Relaxed structures: P21 HfZrO4(001) [ferroelectric hafnia (100)] on Fm-3m MnS(100)

2 cells of HfZrO4(001) on 2 of MnS(100), with [1-10] along [01-1]; the film is strained by +2.2% and +1.6% in the plane and −1.1% along its normal. The learned potential PET-MAD placed the film on the substrate, for up to three pairs of terminations. DFT then relaxed up to 6 Å on each side of the interface, with the rest of the substrate held and the rest of the film rigid, and the same atoms of each slab alone.

The interface (16 Hf, 28 Mn, 64 O, 28 S and 16 Zr atoms), relaxed in r2SCAN+rVV10:
152
Lattice="0 7.261 0 -7.2921 0 0 0 0 51.2" pbc="T T F"
S -5.47 1.75 6.778
S -1.824 1.75 6.778
S -5.47 5.382 6.778
S -1.824 5.382 6.778
Mn -3.648 3.568 6.965
Mn -0.002 3.568 6.965
Mn -3.648 7.199 6.963
Mn -0.002 7.199 6.963
Mn -5.47 1.754 9.398
Mn -1.824 1.754 9.398
Mn -5.47 5.384 9.397
Mn -1.824 5.384 9.397
S -3.646 3.567 9.482
S 0 3.567 9.482
S -3.646 7.198 9.479
S 0 7.198 9.479
S -5.469 1.753 12.054
S -1.823 1.753 12.054
Mn -3.646 3.568 12.054
Mn 0 3.568 12.054
S -5.469 5.383 12.054
S -1.823 5.383 12.054
Mn -3.646 7.199 12.054
Mn 0 7.199 12.054
Mn -5.469 1.768 14.626
Mn -1.823 1.768 14.626
S -3.646 3.584 14.626
S 0 3.584 14.626
Mn -5.469 5.399 14.626
Mn -1.823 5.399 14.626
S -3.646 7.214 14.626
S 0 7.214 14.626
S -5.469 1.784 17.199
S -1.823 1.784 17.199
Mn -3.646 3.599 17.199
Mn 0 3.599 17.199
S -5.469 5.415 17.199
S -1.823 5.415 17.199
Mn -3.646 7.23 17.199
Mn 0 7.23 17.199
S -7.291 3.563 19.743
S -3.645 7.194 19.743
Mn -1.841 1.75 19.839
Mn -5.432 1.765 19.817
S -3.633 3.605 19.785
Mn -5.487 5.38 19.839
Mn -1.786 5.395 19.817
S -7.279 7.236 19.785
Mn -7.28 3.557 22.2
Mn -3.634 7.188 22.2
Mn -7.263 0.09 22.317
Mn -3.617 3.72 22.317
S -5.412 1.822 22.433
S -1.766 5.453 22.434
S -1.897 1.784 22.457
S -5.543 5.414 22.457
O -0.175 3.531 24.217
O -3.822 7.161 24.217
O -0.056 0.04 24.401
O -3.702 3.67 24.401
Hf -3.946 1.728 25.003
Hf -0.3 5.359 25.002
Hf -0.304 1.823 25.298
Hf -3.95 5.453 25.298
O -5.657 2.131 25.936
O -2.011 5.762 25.935
O -2.241 1.827 26.144
O -5.887 5.457 26.143
O -0.381 3.627 26.704
O -4.027 7.258 26.704
O -0.2 0.493 27.053
O -3.846 4.124 27.053
Zr -2.182 0.024 27.641
Zr -5.828 3.655 27.641
Zr -2.073 3.61 27.918
Zr -5.719 7.241 27.918
O -5.159 1.928 28.519
O -1.513 5.558 28.519
O -2.008 1.711 28.923
O -5.654 5.342 28.923
O -0.15 3.51 29.245
O -3.796 7.141 29.245
O -6.977 0.145 29.696
O -3.331 3.776 29.696
Hf -3.883 1.754 30.23
Hf -0.237 5.384 30.23
Hf -0.364 1.879 30.553
Hf -4.01 5.509 30.553
O -5.631 2.426 31.083
O -1.985 6.056 31.083
O -2.258 1.958 31.585
O -5.904 5.588 31.585
O -4.074 0.136 31.766
O -0.428 3.767 31.766
O -0.173 0.653 32.284
O -3.819 4.284 32.284
Zr -2.187 0.053 32.824
Zr -5.833 3.684 32.824
Zr -2.078 3.578 33.142
Zr -5.724 7.208 33.142
O -5.114 1.958 33.685
O -1.468 5.589 33.685
O -1.992 1.698 34.202
O -5.638 5.329 34.202
O -0.162 3.504 34.381
O -3.808 7.135 34.381
O -6.978 0.146 34.883
O -3.332 3.776 34.883
Hf -3.884 1.755 35.416
Hf -0.238 5.385 35.416
Hf -0.365 1.88 35.74
Hf -4.011 5.51 35.74
O -5.632 2.426 36.27
O -1.986 6.057 36.27
O -2.259 1.959 36.772
O -5.905 5.589 36.772
O -4.075 0.137 36.953
O -0.429 3.768 36.953
O -0.173 0.654 37.471
O -3.819 4.285 37.471
Zr -2.188 0.054 38.011
Zr -5.834 3.685 38.011
Zr -2.078 3.579 38.328
Zr -5.724 7.209 38.328
O -5.114 1.959 38.872
O -1.468 5.59 38.872
O -1.995 1.716 39.324
O -5.641 5.346 39.324
O -0.171 3.521 39.663
O -3.817 7.152 39.663
O -7.047 0.134 40.049
O -3.401 3.764 40.049
Hf -3.878 1.798 40.632
Hf -0.232 5.428 40.632
Hf -0.339 1.868 40.933
Hf -3.985 5.498 40.933
O -5.646 2.225 41.534
O -2 5.856 41.534
O -2.196 1.921 41.839
O -5.842 5.552 41.839
O -3.996 0.059 42.394
O -0.35 3.689 42.394
O -0.232 0.401 42.647
O -3.878 4.032 42.647
Zr -2.111 0.065 43.339
Zr -5.757 3.696 43.339
Zr -2.104 3.606 43.463
Zr -5.75 7.236 43.463
O -5.664 1.904 44.241
O -2.018 5.534 44.241
O -2.16 1.855 44.412
O -5.806 5.485 44.412

The strained slab of P21 HfZrO4(001) [ferroelectric hafnia (100)] alone (16 Hf, 64 O and 16 Zr atoms), relaxed in r2SCAN+rVV10:
96
Lattice="0 7.261 0 -7.2921 0 0 0 0 33.6" pbc="T T F"
O -0.33 3.559 6.678
O -3.976 7.19 6.678
O -0.204 0.001 6.889
O -3.851 3.632 6.889
Hf -3.93 1.688 7.597
Hf -0.284 5.318 7.597
Hf -0.281 1.802 7.759
Hf -3.927 5.434 7.759
O -5.681 2.096 8.44
O -2.035 5.726 8.44
O -2.192 1.826 8.644
O -5.838 5.456 8.644
O -3.996 0.035 9.225
O -0.35 3.666 9.225
O -0.185 0.457 9.564
O -3.831 4.087 9.564
Zr -2.157 0.026 10.161
Zr -5.803 3.656 10.161
Zr -2.055 3.614 10.429
Zr -5.701 7.245 10.429
O -5.149 1.927 11.035
O -1.503 5.558 11.035
O -1.994 1.713 11.432
O -5.64 5.343 11.432
O -0.134 3.511 11.764
O -3.78 7.142 11.764
O -6.959 0.147 12.212
O -3.313 3.777 12.212
Hf -3.865 1.756 12.746
Hf -0.219 5.386 12.746
Hf -0.345 1.881 13.07
Hf -3.992 5.511 13.07
O -5.613 2.428 13.6
O -1.967 6.058 13.6
O -2.24 1.96 14.102
O -5.886 5.59 14.102
O -4.056 0.138 14.282
O -0.41 3.769 14.282
O -0.154 0.655 14.801
O -3.8 4.286 14.801
Zr -2.169 0.055 15.341
Zr -5.815 3.686 15.341
Zr -2.059 3.58 15.658
Zr -5.705 7.21 15.658
O -5.095 1.96 16.202
O -1.45 5.591 16.202
O -1.974 1.7 16.719
O -5.62 5.331 16.719
O -0.144 3.506 16.897
O -3.79 7.137 16.897
O -6.96 0.148 17.399
O -3.314 3.778 17.399
Hf -3.866 1.757 17.933
Hf -0.22 5.387 17.933
Hf -0.346 1.882 18.257
Hf -3.992 5.512 18.257
O -5.614 2.429 18.787
O -1.968 6.059 18.787
O -2.241 1.961 19.288
O -5.887 5.591 19.288
O -4.057 0.139 19.469
O -0.411 3.77 19.469
O -0.155 0.656 19.988
O -3.801 4.287 19.988
Zr -2.17 0.056 20.527
Zr -5.816 3.687 20.527
Zr -2.06 3.581 20.845
Zr -5.706 7.211 20.845
O -5.096 1.961 21.389
O -1.45 5.592 21.389
O -1.976 1.718 21.84
O -5.622 5.348 21.84
O -0.153 3.523 22.179
O -3.799 7.154 22.179
O -7.028 0.136 22.565
O -3.382 3.766 22.565
Hf -3.86 1.8 23.148
Hf -0.214 5.43 23.148
Hf -0.321 1.87 23.45
Hf -3.967 5.5 23.45
O -5.627 2.227 24.051
O -1.981 5.858 24.051
O -2.178 1.923 24.355
O -5.824 5.554 24.355
O -3.978 0.06 24.91
O -0.332 3.691 24.91
O -0.214 0.403 25.163
O -3.86 4.034 25.163
Zr -2.093 0.067 25.855
Zr -5.739 3.697 25.855
Zr -2.086 3.607 25.979
Zr -5.732 7.238 25.979
O -5.646 1.906 26.757
O -2 5.536 26.757
O -2.142 1.857 26.928
O -5.787 5.487 26.928

The interface (16 Hf, 28 Mn, 64 O, 28 S and 16 Zr atoms), relaxed in r2SCAN+rVV10:
152
Lattice="0 7.261 0 -7.2921 0 0 0 0 51.2" pbc="T T F"
S -5.47 1.75 6.791
S -1.824 1.75 6.791
S -5.47 5.382 6.791
S -1.824 5.382 6.791
Mn -3.648 3.568 6.979
Mn -0.002 3.568 6.979
Mn -3.648 7.199 6.976
Mn -0.002 7.199 6.976
Mn -5.47 1.754 9.411
Mn -1.824 1.754 9.411
Mn -5.47 5.384 9.41
Mn -1.824 5.384 9.41
S -3.646 3.567 9.495
S 0 3.567 9.495
S -3.646 7.198 9.493
S 0 7.198 9.493
S -5.469 1.753 12.067
S -1.823 1.753 12.067
Mn -3.646 3.568 12.067
Mn 0 3.568 12.067
S -5.469 5.383 12.067
S -1.823 5.383 12.067
Mn -3.646 7.199 12.067
Mn 0 7.199 12.067
Mn -5.469 1.768 14.64
Mn -1.823 1.768 14.64
S -3.646 3.584 14.64
S 0 3.584 14.64
Mn -5.469 5.399 14.64
Mn -1.823 5.399 14.64
S -3.646 7.214 14.64
S 0 7.214 14.64
S -5.469 1.784 17.212
S -1.823 1.784 17.212
Mn -3.646 3.599 17.212
Mn 0 3.599 17.212
S -5.469 5.415 17.212
S -1.823 5.415 17.212
Mn -3.646 7.23 17.212
Mn 0 7.23 17.212
Mn -5.481 1.739 19.85
Mn -1.815 1.783 19.827
S -7.279 3.59 19.797
S -3.661 3.575 19.756
Mn -5.461 5.413 19.827
Mn -1.835 5.369 19.85
S -3.633 7.22 19.797
S -0.015 7.206 19.756
Mn -3.685 3.625 22.221
Mn -0.039 7.256 22.221
Mn -3.608 0.024 22.335
Mn -7.254 3.655 22.335
S -1.796 1.8 22.424
S -5.442 5.43 22.423
S -5.499 1.73 22.478
S -1.853 5.361 22.477
O -3.691 3.329 24.218
O -0.045 6.959 24.218
O -7.248 3.487 24.401
O -3.602 7.116 24.401
Zr -1.886 3.123 25.052
Zr -5.532 6.753 25.052
Zr -5.447 3.109 25.256
Zr -1.801 6.74 25.256
O -1.423 1.392 25.935
O -5.07 5.022 25.935
O -5.463 1.217 26.19
O -1.817 4.848 26.19
O -3.603 3.011 26.701
O -7.25 6.641 26.701
O -6.858 3.229 27.038
O -3.212 6.86 27.038
Hf -7.278 1.238 27.623
Hf -3.631 4.869 27.623
Hf -3.701 1.351 27.935
Hf -0.055 4.981 27.935
O -1.725 1.849 28.51
O -5.37 5.479 28.51
O -5.61 1.416 28.903
O -1.964 5.046 28.903
O -3.78 3.241 29.226
O -0.134 6.872 29.226
O -3.536 0.124 29.687
O -7.182 3.755 29.687
Zr -1.905 3.155 30.227
Zr -5.551 6.785 30.227
Zr -5.441 3.049 30.544
Zr -1.795 6.679 30.544
O -1.185 1.429 31.088
O -4.831 5.06 31.088
O -5.356 1.169 31.605
O -1.71 4.8 31.605
O -3.526 2.975 31.784
O -7.172 6.606 31.784
O -6.696 3.247 32.285
O -3.049 6.878 32.285
Hf -7.248 1.226 32.819
Hf -3.602 4.856 32.819
Hf -3.728 1.351 33.143
Hf -0.082 4.981 33.143
O -1.704 1.897 33.673
O -5.35 5.528 33.673
O -5.622 1.429 34.175
O -1.976 5.06 34.175
O -3.792 3.239 34.355
O -0.146 6.869 34.355
O -3.537 0.125 34.874
O -7.183 3.756 34.874
Zr -1.905 3.155 35.414
Zr -5.551 6.786 35.414
Zr -5.442 3.05 35.731
Zr -1.796 6.68 35.731
O -1.186 1.43 36.275
O -4.832 5.061 36.275
O -5.357 1.17 36.792
O -1.711 4.8 36.792
O -3.526 2.976 36.97
O -7.172 6.606 36.97
O -6.696 3.248 37.472
O -3.05 6.878 37.472
Hf -7.249 1.226 38.006
Hf -3.602 4.857 38.006
Hf -3.729 1.351 38.33
Hf -0.083 4.982 38.33
O -1.704 1.898 38.86
O -5.351 5.529 38.86
O -5.606 1.434 39.305
O -1.96 5.065 39.305
O -3.772 3.223 39.647
O -0.126 6.853 39.647
O -3.561 0.059 40.04
O -7.207 3.689 40.04
Zr -1.858 3.152 40.641
Zr -5.504 6.782 40.641
Zr -5.468 3.045 40.913
Zr -1.822 6.676 40.913
O -1.425 1.384 41.526
O -5.072 5.015 41.526
O -5.501 1.215 41.851
O -1.855 4.845 41.851
O -3.702 3.015 42.45
O -0.056 6.645 42.45
O -7.064 3.179 42.64
O -3.418 6.81 42.64
Hf -0.063 1.292 43.326
Hf -3.709 4.923 43.326
Hf -3.813 1.288 43.504
Hf -0.167 4.918 43.504
O -1.873 1.369 44.209
O -5.519 4.999 44.209
O -5.593 1.244 44.404
O -1.946 4.874 44.404

The strained slab of P21 HfZrO4(001) [ferroelectric hafnia (100)] alone (16 Hf, 64 O and 16 Zr atoms), relaxed in r2SCAN+rVV10:
96
Lattice="0 7.261 0 -7.2921 0 0 0 0 33.6" pbc="T T F"
O -3.685 3.048 6.676
O 0 6.69 6.677
O -7.267 3.219 6.869
O -3.589 6.841 6.863
Zr -1.933 3.108 7.61
Zr -5.538 6.745 7.611
Zr -5.474 3.111 7.747
Zr -1.792 6.738 7.744
O -1.454 1.354 8.441
O -5.101 4.984 8.442
O -5.466 1.225 8.684
O -1.823 4.852 8.679
O -3.58 3.018 9.242
O -7.233 6.649 9.244
O -6.892 3.223 9.563
O -3.254 6.853 9.558
Hf -3.634 4.873 10.149
Hf -7.281 1.241 10.151
Hf -3.7 1.348 10.459
Hf -0.052 4.979 10.46
O -1.727 1.831 11.036
O -5.373 5.463 11.036
O -5.613 1.408 11.419
O -1.966 5.04 11.417
O -3.782 3.234 11.761
O -0.135 6.864 11.762
O -3.539 0.118 12.215
O -7.185 3.749 12.215
Zr -1.908 3.149 12.755
Zr -5.554 6.779 12.755
Zr -5.444 3.043 13.072
Zr -1.798 6.673 13.072
O -1.188 1.423 13.616
O -4.834 5.054 13.616
O -5.359 1.163 14.133
O -1.713 4.794 14.133
O -3.529 2.969 14.311
O -7.175 6.599 14.311
O -6.699 3.241 14.813
O -3.053 6.872 14.813
Hf -7.251 1.22 15.347
Hf -3.605 4.85 15.347
Hf -3.731 1.345 15.671
Hf -0.085 4.975 15.671
O -1.707 1.891 16.201
O -5.353 5.522 16.201
O -5.626 1.423 16.702
O -1.979 5.054 16.702
O -3.796 3.233 16.883
O -0.15 6.863 16.883
O -3.54 0.119 17.402
O -7.186 3.749 17.402
Zr -1.909 3.15 17.942
Zr -5.555 6.78 17.942
Zr -5.445 3.044 18.259
Zr -1.799 6.674 18.259
O -1.189 1.424 18.803
O -4.835 5.054 18.803
O -5.36 1.164 19.32
O -1.714 4.794 19.32
O -3.53 2.97 19.498
O -7.176 6.6 19.498
O -6.7 3.242 20
O -3.053 6.872 20
Hf -7.252 1.22 20.534
Hf -3.606 4.851 20.534
Hf -3.732 1.345 20.858
Hf -0.086 4.976 20.858
O -1.708 1.892 21.387
O -5.354 5.523 21.387
O -5.609 1.428 21.832
O -1.963 5.059 21.832
O -3.776 3.217 22.175
O -0.13 6.847 22.175
O -3.564 0.053 22.568
O -7.21 3.683 22.568
Zr -1.861 3.146 23.168
Zr -5.507 6.776 23.168
Zr -5.471 3.039 23.441
Zr -1.825 6.67 23.441
O -1.429 1.378 24.054
O -5.075 5.009 24.054
O -5.504 1.209 24.379
O -1.858 4.839 24.379
O -3.705 3.009 24.977
O -0.059 6.639 24.977
O -7.067 3.173 25.168
O -3.421 6.804 25.168
Hf -0.066 1.286 25.854
Hf -3.712 4.917 25.854
Hf -3.816 1.282 26.031
Hf -0.17 4.912 26.031
O -1.876 1.363 26.736
O -5.522 4.993 26.736
O -5.596 1.238 26.931
O -1.95 4.868 26.931
